Relaxed surfaces of ZrNi4Si2 (P42/mnm)

Miller indices refer to the conventional cell with roughly a = 6.9 Å, c = 3.7 Å. A slab's termination, or an adsorbate's site, needn't be the most stable one. Unless it was free, the lattice is the bulk crystal's, which may come from another functional.

A (211) slab (40 Ni, 20 Si and 10 Zr atoms), relaxed in r2SCAN:
70
Lattice="7.8217 0 0 -3.3979 9.4604 0 0 0 26.0177" pbc="T T F"
Si 3.947 1.778 7.591
Ni 1.691 9.267 7.64
Si -0.016 1.463 7.871
Ni 2.979 7.02 8.009
Ni 1.889 2.651 8.091
Zr 4.305 4.431 8.404
Ni 1.477 5.171 8.377
Si 0.807 7.374 8.406
Zr -1.195 9.292 8.429
Ni -0.373 3.611 8.459
Ni -0.926 5.982 8.569
Ni 5.807 1.779 8.91
Si 5.013 7.118 8.888
Ni 3.785 9.102 9
Ni 3.455 1.944 9.884
Si 2.194 3.845 10.025
Ni 1.344 9.182 10.007
Si 6.116 3.591 10.276
Ni 0.181 4.879 10.493
Zr 2.658 6.629 10.567
Ni -0.212 7.367 10.555
Zr 0.494 1.867 10.701
Ni 5.645 5.807 10.688
Ni -2.581 8.3 10.862
Si 2.723 0.113 11.076
Ni 4.096 3.978 11.273
Si 3.232 9.287 11.28
Ni 5.383 1.74 11.42
Ni 1.748 4.165 12.235
Ni 3.026 1.978 12.38
Si 0.532 6.116 12.367
Si 4.433 5.809 12.606
Ni -1.481 7.104 12.773
Ni 1.477 0.13 12.987
Zr -1.186 4.066 13.009
Ni 3.973 8.003 13.031
Zr 1.026 8.796 13.009
Ni 6.931 1.028 13.245
Si 1.017 2.324 13.412
Ni 2.424 6.155 13.638
Si 4.918 2.016 13.65
Ni 3.702 3.968 13.782
Ni 0.066 6.392 14.598
Ni 1.354 4.155 14.744
Si -1.18 8.306 14.738
Si 2.726 8.02 14.942
Ni -3.189 9.293 15.156
Ni -0.196 2.325 15.33
Zr 4.956 6.265 15.317
Ni 5.662 0.766 15.463
Zr 2.792 1.503 15.451
Ni 5.268 3.253 15.525
Si -0.666 4.542 15.742
Si 3.256 4.288 15.992
Ni 0.708 8.411 16.01
Ni 1.995 6.188 16.133
Ni -1.733 8.491 17.018
Si 0.437 1.014 17.13
Ni -0.357 6.353 17.108
Ni 6.376 2.15 17.449
Si 4.643 0.758 17.612
Ni 3.972 2.961 17.641
Zr 1.144 3.701 17.613
Ni 5.823 4.522 17.559
Zr 3.247 8.301 17.588
Ni 3.561 5.481 17.927
Ni 2.471 1.112 18.009
Si -2.356 6.67 18.147
Si 1.503 6.354 18.426
Ni 0.361 8.325 18.378

A (221) slab (48 Ni, 24 Si and 12 Zr atoms), relaxed in r2SCAN with the first 30 atoms held:
84
Lattice="9.7868 0 0 4.8934 8.7807 0 0 0 26.9405" pbc="T T F"
Si 4.893 1.83 11.314
Zr 9.787 6.054 11.563
Si 9.787 1.496 11.812
Ni 8.546 3.365 12.298
Ni 11.028 3.365 12.298
Ni 2.108 0.991 12.564
Ni 7.679 0.991 12.564
Ni 7.001 5.362 12.594
Ni 12.572 5.362 12.594
Zr 4.893 7.567 12.579
Si 7.64 7.567 12.579
Si 11.934 7.567 12.579
Ni 3.652 2.988 12.86
Ni 6.134 2.988 12.86
Si 4.893 4.857 13.346
Zr 4.893 0.3 13.595
Si 9.787 4.523 13.843
Ni 8.546 6.392 14.329
Ni 11.028 6.392 14.329
Si 2.746 1.813 14.61
Si 7.041 1.813 14.61
Zr 9.787 1.813 14.61
Ni 7.679 4.018 14.596
Ni 11.895 4.018 14.596
Ni 7.001 8.389 14.625
Ni 12.572 8.389 14.625
Ni 3.652 6.015 14.892
Ni 6.134 6.015 14.892
Si 4.893 7.884 15.377
Zr 4.893 3.327 15.626
Si 4.893 4.36 7.74
Zr 4.893 8.685 7.776
Si 2.114 1.565 8.393
Si 7.673 1.565 8.393
Ni 3.628 6.144 8.368
Ni 6.158 6.144 8.368
Ni 2.874 3.738 8.516
Ni 6.913 3.738 8.516
Zr 4.893 1.636 8.628
Ni 7.617 8.139 8.56
Ni 11.956 8.139 8.56
Ni 8.542 5.732 8.929
Ni 11.031 5.732 8.929
Si 9.787 7.633 9.035
Zr 9.787 3.097 9.464
Si 4.893 7.203 9.905
Ni 1.241 0.334 10.258
Ni 8.546 0.334 10.258
Ni 2.772 2.305 10.547
Ni 7.015 2.305 10.547
Zr 4.893 4.535 10.594
Si 7.62 4.502 10.555
Si 11.953 4.502 10.555
Ni 7.023 6.747 10.568
Ni 12.55 6.747 10.568
Ni 8.567 8.711 10.793
Ni 11.007 8.711 10.793
Si 9.787 7.577 15.834
Ni 3.669 0.679 16.381
Ni 6.118 0.679 16.381
Ni 2.013 2.626 16.603
Ni 7.774 2.626 16.603
Zr 9.787 4.798 16.629
Si 7.081 4.874 16.635
Si 12.493 4.874 16.635
Ni 7.695 7.068 16.594
Ni 11.879 7.068 16.594
Ni 1.242 0.243 16.908
Ni 8.545 0.243 16.908
Si 9.787 1.959 17.685
Zr 4.893 6.289 17.681
Si 4.893 1.792 18.136
Ni 3.668 3.715 18.243
Ni 6.119 3.715 18.243
Zr 9.787 7.814 18.542
Ni 2.72 1.35 18.557
Ni 7.067 1.35 18.557
Ni 8.504 3.474 18.729
Ni 11.07 3.474 18.729
Ni 7.712 5.766 18.676
Ni 11.861 5.766 18.676
Si 7.055 7.932 18.67
Si 12.519 7.932 18.67
Si 9.787 5.197 19.456

A (100) slab (16 Ni, 8 Si and 4 Zr atoms), relaxed in r2SCAN with the first 11 atoms held:
28
Lattice="3.6454 0 0 0 6.9203 0 0 0 28.2276" pbc="T T F"
Si 1.823 1.518 11.865
Si 0 4.978 12.289
Ni 1.823 6.307 12.715
Ni 0 1.092 13.194
Zr 1.823 3.46 13.807
Ni 0 5.828 14.42
Ni 1.823 0.613 14.899
Si 0 1.942 15.326
Si 1.823 5.402 15.749
Ni 0 4.073 16.175
Ni 1.823 2.368 16.654
Ni 0 6.092 7.788
Ni 1.823 0.604 8.233
Si 0 1.952 8.379
Si 1.823 5.159 8.664
Ni 0 4.025 9.265
Ni 1.823 2.412 9.77
Zr 0 6.872 10.3
Ni 1.823 4.593 10.931
Ni 0 2.853 11.465
Zr 0 6.86 17.268
Ni 1.823 4.567 17.917
Ni 0 2.922 18.378
Si 1.823 1.502 18.719
Si 0 5.105 19.483
Ni 1.823 6.35 19.568
Ni 0 1.078 19.992
Zr 1.823 3.43 20.46

A (110) slab (24 Ni, 12 Si and 6 Zr atoms), relaxed in r2SCAN with the first 14 atoms held:
42
Lattice="3.6454 0 0 0 9.7868 0 0 0 28.4391" pbc="T T F"
Zr 1.823 0 12.393
Si 1.823 2.746 12.393
Zr 0 4.893 12.393
Si 1.823 7.041 12.393
Ni 0 2.108 13.634
Ni 0 7.679 13.634
Si 0 0 14.541
Ni 1.823 3.652 14.501
Ni 1.823 6.134 14.501
Si 0 4.893 15.14
Ni 1.823 1.241 15.179
Ni 1.823 8.546 15.179
Ni 0 2.785 16.046
Ni 0 7.001 16.046
Si 1.823 2.106 7.456
Si 1.823 7.681 7.456
Zr 0 0 7.609
Zr 1.823 4.893 7.744
Ni 0 2.799 8.61
Ni 0 6.988 8.61
Ni 1.823 1.241 9.607
Ni 1.823 8.546 9.607
Si 0 4.893 9.679
Ni 1.823 3.638 10.247
Ni 1.823 6.149 10.247
Si 0 0 10.305
Ni 0 2.139 11.134
Ni 0 7.647 11.134
Zr 0 0 17.323
Si 1.823 2.141 17.273
Si 1.823 7.645 17.273
Zr 1.823 4.893 17.365
Ni 0 2.86 18.48
Ni 0 6.927 18.48
Ni 1.823 1.226 19.376
Ni 1.823 8.561 19.376
Si 0 4.893 19.829
Ni 1.823 3.621 19.906
Ni 1.823 6.166 19.906
Si 0 0 20.198
Ni 0 2.187 20.719
Ni 0 7.6 20.719

A (201) slab (40 Ni, 20 Si and 10 Zr atoms), relaxed in r2SCAN:
70
Lattice="6.9203 0 0 0 10.0521 0 0 0 27.2189" pbc="T T F"
Ni 5.862 0.772 7.738
Si 5.48 2.997 7.768
Ni 6.462 8.243 7.821
Si 1.67 7.736 8.091
Zr 6.792 5.486 8.153
Ni 0.609 2.328 8.527
Ni 1.111 9.976 8.497
Ni 4.109 4.513 8.788
Ni 4.587 6.997 8.817
Si 4.813 9.274 8.93
Si 1.942 3.966 9.231
Zr 3.488 1.66 9.254
Ni 2.371 6.182 9.547
Ni 2.834 8.681 9.724
Ni 6.315 0.793 10.064
Ni 5.829 3.323 10.075
Si 5.352 5.55 10.389
Zr 6.865 7.996 10.465
Si 1.553 0.276 10.658
Ni 1.098 2.515 10.908
Ni 0.61 5.012 10.879
Ni 4.541 9.66 11.245
Ni 4.051 7.176 11.291
Si 4.974 1.847 11.605
Zr 3.414 4.208 11.71
Si 1.923 6.6 11.83
Ni 2.845 1.293 12.2
Ni 2.353 8.831 12.187
Ni 6.303 3.483 12.525
Ni 5.828 5.979 12.549
Si 5.385 8.214 12.83
Zr 6.911 0.526 12.996
Si 1.501 2.893 13.143
Ni 1.098 5.128 13.402
Ni 0.607 7.612 13.447
Ni 4.558 2.268 13.817
Ni 4.067 9.836 13.772
Si 4.961 4.502 14.076
Zr 3.451 6.869 14.223
Si 1.925 9.234 14.389
Ni 2.368 1.417 14.67
Ni 2.843 3.912 14.694
Ni 6.306 6.102 15.019
Ni 5.813 8.617 15.032
Si 5.383 0.795 15.389
Zr 6.874 3.187 15.508
Si 1.514 5.548 15.614
Ni 0.591 0.219 15.928
Ni 1.081 7.788 15.974
Ni 4.071 2.383 16.34
Ni 4.558 4.88 16.311
Si 5.013 7.119 16.561
Si 1.891 1.846 16.83
Zr 3.405 9.451 16.754
Ni 2.368 4.073 17.144
Ni 2.855 6.603 17.154
Ni 6.295 8.766 17.495
Ni 5.831 1.213 17.672
Si 5.403 3.429 17.988
Zr 0.028 5.735 17.964
Si 1.353 8.173 18.289
Ni 1.127 0.399 18.401
Ni 0.649 2.882 18.431
Ni 4.07 5.068 18.692
Ni 4.571 7.471 18.722
Zr 3.332 1.909 19.066
Si 5.13 9.711 19.128
Ni 3.002 9.205 19.398
Si 2.02 4.399 19.451
Ni 2.402 6.623 19.481

A (210) slab (64 Ni, 32 Si and 16 Zr atoms), relaxed in r2SCAN:
112
Lattice="3.6454 0 0 0 30.9486 0 0 0 27.3794" pbc="T T F"
Ni 1.823 22.996 7.839
Zr 1.823 29.063 7.799
Ni 1.823 7.363 7.933
Ni 0 11.368 8.21
Si 0 24.213 8.206
Ni 0 27.152 8.16
Si 0 8.575 8.26
Si 1.823 1.037 8.398
Ni 1.823 25.469 8.419
Si 1.823 16.487 8.49
Ni 1.823 9.801 8.561
Ni 0 21.808 8.811
Ni 0 6.234 8.911
Zr 0 3.01 9.106
Zr 0 18.516 9.07
Ni 0 0.02 9.174
Si 0 13.304 9.346
Ni 0 15.593 9.329
Si 1.823 20.582 9.415
Si 1.823 5.056 9.51
Si 0 28.758 9.742
Ni 1.823 11.888 9.796
Ni 1.823 27.371 9.907
Ni 0 10.039 10.145
Ni 0 25.626 10.114
Ni 1.823 14.256 10.436
Zr 1.823 23.23 10.425
Zr 1.823 7.686 10.552
Ni 1.823 29.765 10.571
Ni 1.823 1.251 10.683
Ni 1.823 16.732 10.738
Ni 0 20.817 10.998
Ni 0 5.317 11.122
Ni 1.823 19.124 11.341
Ni 1.823 3.614 11.411
Si 1.823 10.328 11.493
Si 1.823 25.776 11.552
Si 0 2.225 11.704
Si 0 17.735 11.665
Ni 0 15.425 11.815
Ni 0 30.88 11.877
Zr 0 12.401 12.068
Zr 0 27.822 12.261
Ni 0 9.3 12.45
Ni 0 24.8 12.442
Si 0 22.521 12.523
Si 0 7.014 12.66
Si 1.823 14.433 12.748
Ni 1.823 21.162 12.753
Ni 1.823 5.651 12.885
Si 1.823 29.88 12.879
Ni 0 19.452 13.129
Ni 0 3.932 13.213
Ni 1.823 8.018 13.632
Ni 1.823 23.515 13.555
Zr 1.823 1.537 13.699
Ni 1.823 10.551 13.747
Zr 1.823 17.032 13.68
Ni 1.823 26.002 13.825
Ni 0 14.637 14.166
Ni 0 30.065 14.25
Ni 1.823 12.918 14.495
Si 1.823 19.638 14.5
Si 1.823 4.136 14.631
Ni 1.823 28.356 14.627
Si 0 11.555 14.719
Ni 0 9.269 14.93
Ni 0 24.717 14.937
Si 0 26.997 14.856
Zr 0 21.695 15.118
Zr 0 6.169 15.311
Ni 0 18.638 15.503
Ni 0 3.145 15.564
Si 0 0.835 15.715
Si 0 16.344 15.676
Si 1.823 23.741 15.827
Si 1.823 8.241 15.887
Ni 1.823 14.955 15.968
Ni 1.823 30.394 16.038
Ni 0 13.253 16.257
Ni 0 28.7 16.381
Ni 1.823 1.837 16.642
Ni 1.823 17.318 16.697
Zr 1.823 10.883 16.828
Ni 1.823 19.753 16.809
Ni 1.823 4.313 16.943
Zr 1.823 26.288 16.954
Ni 0 8.53 17.234
Ni 0 23.892 17.266
Ni 1.823 22.146 17.472
Ni 1.823 6.682 17.583
Si 0 20.759 17.637
Si 1.823 13.513 17.87
Ni 0 2.976 18.05
Si 0 5.266 18.033
Si 1.823 28.936 17.964
Ni 0 18.549 18.205
Zr 0 0.053 18.31
Zr 0 15.559 18.273
Ni 0 12.335 18.468
Ni 0 27.71 18.569
Ni 1.823 8.768 18.818
Si 1.823 2.083 18.89
Si 1.823 17.532 18.981
Ni 1.823 24.049 18.96
Si 0 9.995 19.12
Ni 0 7.201 19.17
Ni 0 22.366 19.219
Si 0 25.305 19.174
Ni 1.823 11.206 19.447
Ni 1.823 26.521 19.54
Zr 1.823 20.455 19.581

A (111) slab (64 Ni, 32 Si and 16 Zr atoms), relaxed in r2SCAN:
112
Lattice="7.8217 0 0 -3.3979 15.27 0 0 0 26.6934" pbc="T T F"
Zr 7.564 0.191 7.743
Ni 4.9 0.736 8.018
Ni 3.207 8.52 8.023
Ni 4.726 10.36 7.956
Ni 6.365 2.631 8.085
Ni 2.413 1.322 8.299
Ni 3.679 12.626 8.305
Ni 5.126 4.787 8.391
Ni 0.882 9.225 8.39
Si 4.152 2.781 8.505
Si 2.604 10.629 8.572
Si 4.012 6.648 8.887
Si -1.165 9.909 8.911
Si -1.79 13.95 8.945
Si 0.591 2.411 8.979
Si 2.203 14.136 9.009
Zr 2.187 4.611 9.128
Si -0.043 6.326 9.09
Zr 0.39 12.134 9.14
Ni -0.632 4.256 9.648
Ni 1.87 7.348 9.635
Ni -2.32 11.85 9.666
Ni 0.129 14.937 9.664
Ni 5.815 6.28 10.23
Ni -0.428 8.229 10.242
Ni 1.217 0.591 10.272
Zr 4.362 9.064 10.345
Ni 4.109 13.956 10.287
Zr 6.041 1.413 10.414
Ni 3.169 2.122 10.569
Ni 4.746 3.998 10.619
Ni 1.541 9.785 10.636
Ni 3.028 11.734 10.595
Ni 3.465 6.205 11.135
Ni 0.823 2.951 11.182
Ni -0.883 10.531 11.165
Ni 1.72 13.833 11.212
Si 2.739 4.092 11.734
Si 1.013 11.719 11.753
Si 3.878 0.37 11.85
Si 6.625 3.751 11.863
Si 2.227 7.986 11.854
Si 4.914 11.373 11.851
Zr -1.215 13.504 11.878
Zr 0.517 5.867 11.952
Si 6.121 7.63 12.038
Si 0.012 0.003 12.098
Ni 1.904 1.206 12.619
Ni 5.369 5.506 12.602
Ni 0.221 8.813 12.601
Ni 3.681 13.154 12.622
Ni 5.795 0.044 13.103
Ni 7.364 1.981 13.124
Ni 4.108 7.649 13.13
Ni 5.649 9.586 13.116
Zr 2.735 10.359 13.34
Zr 4.414 2.726 13.354
Ni 1.5 3.499 13.577
Ni 3.041 5.436 13.563
Ni -0.215 11.104 13.569
Ni 1.354 13.041 13.59
Ni -0.894 4.271 14.092
Ni 1.78 7.579 14.092
Ni -2.577 11.879 14.074
Ni 0.07 15.201 14.071
Si -0.685 13.082 14.595
Si 1.027 5.454 14.655
Zr -1.19 7.218 14.741
Si 2.235 1.712 14.843
Si 4.922 5.099 14.84
Si 0.524 9.333 14.83
Si 3.271 12.715 14.843
Zr -2.856 14.851 14.815
Si 6.136 1.366 14.941
Si 4.409 8.993 14.96
Ni 0.21 2.553 15.529
Ni -1.496 10.134 15.512
Ni 2.031 14.521 15.482
Ni 3.684 6.88 15.558
Ni 4.121 1.35 16.098
Ni 5.607 3.3 16.057
Ni 2.403 9.087 16.074
Ni 3.98 10.963 16.124
Zr 2.786 4.021 16.349
Zr 1.108 11.672 16.279
Ni -1.89 12.493 16.422
Ni -0.359 14.399 16.407
Ni -0.245 4.856 16.452
Ni 1.333 6.804 16.464
Ni 1.647 1.234 17.028
Ni -0.041 8.829 17.045
Ni 3.622 13.418 17.029
Ni 5.279 5.736 17.059
Zr 6.759 0.951 17.553
Si -0.63 6.759 17.604
Zr 4.962 8.474 17.565
Si -1.264 10.674 17.714
Si 1.548 14.218 17.685
Si -2.281 14.404 17.749
Si 0.492 3.176 17.782
Si 3.137 6.437 17.806
Si 4.545 2.456 18.121
Si 2.997 10.304 18.189
Ni 6.267 3.859 18.304
Ni 2.023 8.298 18.303
Ni 3.469 0.459 18.389
Ni 4.736 11.762 18.394
Ni 0.784 10.454 18.608
Ni 2.423 2.725 18.737
Ni 3.942 4.565 18.671
Ni 2.249 12.349 18.675
Zr -0.415 12.894 18.951

A (301) slab (48 Ni, 24 Si and 12 Zr atoms), relaxed in r2SCAN:
84
Lattice="6.9203 0 0 0 12.9417 0 0 0 26.6957" pbc="T T F"
Si 4.872 10.337 7.74
Zr 3.565 12.73 7.799
Si 5.478 3.773 7.918
Ni 5.705 1.552 8.129
Ni 4.54 8.139 8.101
Ni 4.035 5.474 8.547
Ni 6.238 12.066 8.473
Ni 2.821 9.794 8.644
Ni 0.632 3.251 8.651
Ni 1.055 0.875 8.958
Si 1.814 5.143 8.972
Si 1.467 11.558 9.007
Ni 2.484 7.339 9.055
Zr 3.407 2.816 9.472
Zr 6.868 9.307 9.452
Si 5.496 6.862 9.626
Si 4.999 0.423 9.913
Ni 4.542 11.109 9.943
Ni 5.886 4.642 9.965
Ni 4.082 8.646 10.412
Ni 2.82 12.903 10.447
Ni 6.315 2.201 10.461
Ni 0.632 6.435 10.45
Ni 1.166 4.013 10.921
Ni 2.359 10.466 10.924
Si 1.517 1.724 11.091
Si 1.912 8.219 11.062
Zr 3.481 5.885 11.343
Zr 0.045 12.298 11.398
Si 4.957 3.519 11.729
Si 5.415 9.951 11.734
Ni 5.842 7.677 11.799
Ni 4.538 1.274 11.912
Ni 4.082 11.743 12.316
Ni 2.844 3.044 12.445
Ni 6.345 5.249 12.353
Ni 0.619 9.516 12.403
Ni 2.371 0.591 12.895
Ni 1.107 7.055 12.873
Si 1.559 4.816 13.047
Si 1.962 11.287 13.029
Zr 3.457 8.912 13.335
Zr 6.917 2.48 13.361
Si 5.02 6.575 13.649
Si 5.422 0.104 13.667
Ni 4.567 4.337 13.823
Ni 5.831 10.801 13.801
Ni 4.079 1.875 14.293
Ni 2.884 6.143 14.343
Ni 6.304 8.348 14.25
Ni 0.622 12.59 14.38
Ni 1.078 10.118 14.784
Ni 2.382 3.715 14.897
Si 1.954 1.441 14.962
Si 1.496 7.872 14.966
Zr 3.505 12.035 15.298
Zr 0.02 5.506 15.353
Si 5.372 3.173 15.634
Si 4.977 9.667 15.605
Ni 5.819 0.925 15.772
Ni 4.626 7.379 15.775
Ni 4.092 4.957 16.245
Ni 2.855 9.191 16.235
Ni 6.28 11.43 16.248
Ni 0.622 2.746 16.283
Ni 2.426 6.75 16.731
Ni 1.082 0.283 16.752
Si 1.539 10.969 16.783
Si 2.035 4.53 17.069
Zr 3.408 2.085 17.244
Zr 6.867 8.576 17.224
Ni 5.944 4.053 17.641
Si 5.274 6.248 17.723
Ni 4.515 10.517 17.738
Si 4.927 12.776 17.688
Ni 4.092 8.141 18.045
Ni 6.281 1.598 18.052
Ni 0.575 5.917 18.148
Ni 2.778 12.267 18.223
Ni 1.08 3.252 18.595
Ni 2.245 9.84 18.567
Si 2.018 7.619 18.778
Zr 0.105 11.603 18.897
Si 1.412 1.055 18.956

A (310) slab (40 Ni, 20 Si and 10 Zr atoms), relaxed in r2SCAN:
70
Lattice="3.6454 0 0 0 21.8839 0 0 0 25.6741" pbc="T T F"
Si 1.823 0.256 7.635
Ni 1.823 6.64 7.97
Si 0 18.839 8.117
Ni 0 15.789 8.304
Ni 0 21.132 8.33
Si 0 7.814 8.449
Ni 1.823 17.468 8.365
Zr 0 2.154 8.529
Zr 1.823 12.842 8.601
Ni 0 10.753 8.721
Ni 0 5.377 8.792
Ni 1.823 9.026 8.811
Si 1.823 4.114 9.202
Ni 1.823 19.703 9.25
Si 1.823 15.49 9.539
Ni 1.823 0.192 9.901
Ni 0 14.419 10.396
Ni 0 8.993 10.504
Ni 1.823 10.763 10.461
Si 0 12.161 10.456
Zr 1.823 6.558 10.592
Zr 0 17.491 10.566
Ni 0 20.603 10.774
Ni 1.823 2.441 10.909
Ni 0 4.151 10.851
Si 0 1.028 10.992
Ni 1.823 13.02 11.477
Si 1.823 19.451 11.536
Si 1.823 8.979 11.918
Ni 1.823 15.473 11.853
Si 0 5.608 12.617
Ni 0 2.479 12.731
Ni 1.823 4.224 12.668
Ni 0 7.872 12.737
Zr 1.823 0 12.837
Zr 0 10.942 12.837
Ni 0 14.012 12.937
Ni 0 19.405 12.943
Ni 1.823 17.66 13.006
Si 0 16.276 13.057
Ni 1.823 6.411 13.821
Si 1.823 12.905 13.756
Si 1.823 2.433 14.138
Ni 1.823 8.864 14.197
Si 0 20.856 14.682
Ni 0 17.733 14.823
Ni 1.823 19.443 14.765
Ni 0 1.281 14.901
Zr 0 4.393 15.108
Zr 1.823 15.326 15.082
Si 0 9.723 15.218
Ni 1.823 11.121 15.213
Ni 0 12.891 15.17
Ni 0 7.465 15.278
Ni 1.823 21.692 15.773
Si 1.823 6.394 16.135
Ni 1.823 2.181 16.424
Si 1.823 17.77 16.472
Ni 1.823 12.858 16.864
Ni 0 16.507 16.882
Ni 0 11.131 16.953
Zr 1.823 9.041 17.073
Zr 0 19.73 17.145
Si 0 14.07 17.225
Ni 0 0.752 17.344
Ni 1.823 4.416 17.309
Ni 0 6.095 17.37
Si 0 3.045 17.557
Ni 1.823 15.244 17.704
Si 1.823 21.628 18.039
